Relaxed surfaces of Zn3As2S2Cs4 (Cccm)

Miller indices refer to the conventional cell with roughly a = 15.6 Å, b = 13.1 Å, c = 6.2 Å. A slab's termination, or an adsorbate's site, needn't be the most stable one. Unless it was free, the lattice is the bulk crystal's, which may come from another functional.

A (100) slab (8 As, 16 Cs, 8 S and 12 Zn atoms), relaxed in r2SCAN+rVV10:
44
Lattice="6.1867 0 0 0 13.0837 0 0 0 30.1645" pbc="T T F"
Cs 3.093 1.609 7.904
Cs 0 11.474 7.904
Cs 0 5.294 9.092
Cs 3.093 7.79 9.092
As 0 1.481 9.603
As 3.093 11.603 9.603
S 3.093 4.257 9.886
S 0 8.827 9.886
Zn 1.547 0 11.092
Zn 4.64 0 11.092
Zn 1.548 2.825 11.087
Zn 4.639 2.825 11.087
Zn 1.546 10.258 11.087
Zn 4.641 10.258 11.087
S 0 4.272 12.298
S 3.093 8.812 12.298
As 3.093 1.492 12.585
As 0 11.592 12.585
Cs 3.093 5.227 13.159
Cs 0 7.857 13.159
Cs 0 1.581 14.231
Cs 3.093 11.502 14.231
Cs 0 4.961 15.934
Cs 3.093 8.123 15.934
Cs 3.093 1.315 17.006
Cs 0 11.769 17.006
As 3.093 5.05 17.58
As 0 8.034 17.58
S 0 2.27 17.866
S 3.093 10.814 17.866
Zn 1.548 3.716 19.078
Zn 4.639 3.716 19.078
Zn 1.547 6.542 19.073
Zn 4.64 6.542 19.073
Zn 1.546 9.367 19.078
Zn 4.641 9.367 19.078
S 3.093 2.285 20.278
S 0 10.799 20.278
As 0 5.061 20.562
As 3.093 8.023 20.562
Cs 0 1.248 21.073
Cs 3.093 11.836 21.073
Cs 3.093 4.932 22.26
Cs 0 8.151 22.26

A (310) slab (12 As, 24 Cs, 12 S and 18 Zn atoms), relaxed in r2SCAN+rVV10 with the first 38 atoms held:
66
Lattice="6.1867 0 0 0 21.085 0 0 0 33.5554" pbc="T T F"
As 3.093 16.48 12.828
Cs 0 6.487 12.973
Zn 1.547 11.888 13.037
Zn 4.64 11.888 13.037
Cs 3.093 2.722 13.373
As 0 13.69 13.924
S 3.093 5.929 14.102
Cs 0 17.122 14.246
Cs 0 20.87 14.527
S 3.093 10.978 14.671
As 0 3.216 14.849
Cs 3.093 14.184 15.4
Zn 1.547 5.018 15.735
Zn 4.64 5.018 15.735
Cs 0 10.42 15.8
As 3.093 0.427 15.944
S 0 6.797 16.313
Zn 1.547 2.364 16.778
Zn 4.64 2.364 16.778
Cs 3.093 7.974 16.76
Cs 3.093 17.839 16.795
S 0 19.017 17.243
As 3.093 4.301 17.611
Cs 0 15.394 17.756
Zn 1.547 20.795 17.82
Zn 4.64 20.795 17.82
Cs 3.093 11.629 18.156
As 0 1.512 18.707
S 3.093 14.835 18.885
Cs 0 4.944 19.029
Cs 0 8.692 19.31
S 3.093 19.885 19.454
As 0 12.123 19.632
Cs 3.093 2.006 20.183
Zn 1.547 13.925 20.518
Zn 4.64 13.925 20.518
Cs 0 19.327 20.582
As 3.093 9.334 20.727
Cs 0 18.606 8.127
Cs 3.093 14.801 8.406
S 3.093 17.996 9.267
Cs 0 11.824 9.611
As 0 15.32 10.033
Zn 1.553 17.123 10.906
Zn 4.634 17.123 10.906
As 3.093 12.598 11.157
S 0 18.913 11.455
Cs 3.093 8.868 12.042
Zn 1.547 14.52 11.971
Zn 4.64 14.52 11.971
Cs 3.093 20.074 11.968
S 0 10.117 12.429
S 0 15.696 21.126
Cs 3.093 16.946 21.513
Cs 3.093 5.74 21.588
Zn 1.547 11.293 21.584
Zn 4.64 11.293 21.584
S 0 6.9 22.1
As 3.093 13.216 22.398
Zn 1.553 8.69 22.65
Zn 4.634 8.69 22.65
As 0 10.493 23.522
Cs 0 13.99 23.944
S 3.093 7.817 24.288
Cs 3.093 11.013 25.15
Cs 0 7.208 25.428

A (110) slab (8 As, 16 Cs, 8 S and 12 Zn atoms), relaxed in r2SCAN+rVV10:
44
Lattice="6.1867 0 0 0 10.1098 0 0 0 36.9602" pbc="T T F"
Cs 0 5.104 8.036
S 3.093 5.114 9.328
Cs 3.093 1.93 10.054
S 0 6.908 10.843
Cs 3.093 8.168 10.8
Zn 1.55 5.077 11.188
Zn 4.636 5.077 11.188
As 0 3.091 11.259
Cs 0 10.01 12.532
As 3.093 5.35 13.188
Zn 1.544 3.259 13.367
Zn 4.642 3.259 13.367
As 3.093 1.171 13.551
Cs 0 6.626 14.16
Zn 1.548 1.436 15.549
Zn 4.639 1.436 15.549
As 0 3.429 15.477
S 0 9.711 15.892
Cs 3.093 8.442 16.121
Cs 3.093 4.597 16.615
S 3.093 1.412 17.438
Cs 0 6.792 18.22
Cs 0 1.426 18.741
S 3.093 6.806 19.522
Cs 3.093 3.621 20.345
Cs 3.093 9.886 20.84
S 0 8.617 21.068
Zn 1.548 6.782 21.411
Zn 4.639 6.782 21.411
As 0 4.789 21.483
Cs 0 1.592 22.8
As 3.093 7.047 23.409
Zn 1.544 4.959 23.594
Zn 4.642 4.959 23.594
As 3.093 2.868 23.772
Cs 0 8.318 24.428
As 0 5.127 25.701
Zn 1.55 3.141 25.772
Zn 4.636 3.141 25.772
S 0 1.31 26.117
Cs 3.093 0.05 26.16
Cs 3.093 6.288 26.906
S 3.093 3.104 27.632
Cs 0 3.114 28.925

A (010) slab (8 As, 16 Cs, 8 S and 12 Zn atoms), relaxed in r2SCAN+rVV10 with the first 24 atoms held:
44
Lattice="6.1867 0 0 0 15.4159 0 0 0 33.3783" pbc="T T F"
Zn 1.547 0 13.418
Zn 4.64 0 13.418
Cs 0 5.674 14.732
Cs 3.093 9.742 14.732
As 0 1.484 14.917
As 3.093 13.932 14.917
Cs 3.093 3.038 14.996
Cs 0 12.378 14.996
S 3.093 6.52 15.664
S 0 8.896 15.664
Zn 1.547 0 16.27
Zn 4.64 0 16.27
Zn 1.547 7.708 17.108
Zn 4.64 7.708 17.108
S 3.093 1.188 17.714
S 0 14.228 17.714
Cs 3.093 4.67 18.382
Cs 0 10.746 18.382
As 0 6.224 18.462
As 3.093 9.192 18.462
Cs 0 2.034 18.646
Cs 3.093 13.382 18.646
Zn 1.547 7.708 19.96
Zn 4.64 7.708 19.96
Cs 3.093 2.037 8.145
Cs 0 13.379 8.145
S 0 1.183 9.105
S 3.093 14.233 9.105
Zn 1.547 0 10.549
Zn 4.64 0 10.549
Cs 0 3.132 11.731
Cs 3.093 12.284 11.731
As 3.093 1.474 11.906
As 0 13.942 11.906
As 3.093 6.234 21.472
As 0 9.182 21.472
Cs 0 4.576 21.647
Cs 3.093 10.84 21.647
Zn 1.547 7.708 22.829
Zn 4.64 7.708 22.829
S 0 6.525 24.274
S 3.093 8.891 24.274
Cs 3.093 5.671 25.233
Cs 0 9.745 25.233

A (100) slab (12 As, 24 Cs, 12 S and 18 Zn atoms), relaxed in r2SCAN+rVV10 with the first 26 atoms held:
66
Lattice="6.1867 0 0 0 13.0837 0 0 0 37.8725" pbc="T T F"
Cs 0 1.578 14.267
Cs 3.093 11.506 14.267
Cs 0 4.964 15.898
Cs 3.093 8.12 15.898
Cs 3.093 1.314 16.902
Cs 0 11.77 16.902
As 3.093 5.043 17.452
As 0 8.04 17.452
S 0 2.246 17.749
S 3.093 10.838 17.749
Zn 1.547 3.69 18.936
Zn 4.64 3.69 18.936
Zn 1.547 6.542 18.936
Zn 4.64 6.542 18.936
Zn 1.547 9.393 18.936
Zn 4.64 9.393 18.936
S 3.093 2.246 20.124
S 0 10.838 20.124
As 0 5.043 20.42
As 3.093 8.04 20.42
Cs 0 1.314 20.971
Cs 3.093 11.77 20.971
Cs 3.093 4.964 21.975
Cs 0 8.12 21.975
Cs 3.093 1.578 23.606
Cs 0 11.506 23.606
Cs 3.093 1.607 7.926
Cs 0 11.477 7.926
Cs 0 5.292 9.112
Cs 3.093 7.792 9.112
As 0 1.477 9.625
As 3.093 11.607 9.625
S 3.093 4.251 9.905
S 0 8.832 9.905
Zn 1.547 0 11.12
Zn 4.64 0 11.12
Zn 1.546 2.821 11.11
Zn 4.641 2.821 11.11
Zn 1.548 10.263 11.11
Zn 4.639 10.263 11.11
S 0 4.266 12.314
S 3.093 8.817 12.314
As 3.093 1.493 12.612
As 0 11.591 12.612
Cs 3.093 5.229 13.166
Cs 0 7.855 13.166
Cs 0 5.229 24.706
Cs 3.093 7.855 24.706
As 0 1.493 25.26
As 3.093 11.591 25.26
S 3.093 4.266 25.558
S 0 8.817 25.558
Zn 1.547 0 26.753
Zn 4.64 0 26.753
Zn 1.548 2.821 26.762
Zn 4.639 2.821 26.762
Zn 1.546 10.263 26.762
Zn 4.641 10.263 26.762
S 0 4.251 27.968
S 3.093 8.832 27.968
As 3.093 1.477 28.247
As 0 11.607 28.247
Cs 3.093 5.292 28.76
Cs 0 7.792 28.76
Cs 0 1.607 29.947
Cs 3.093 11.477 29.947
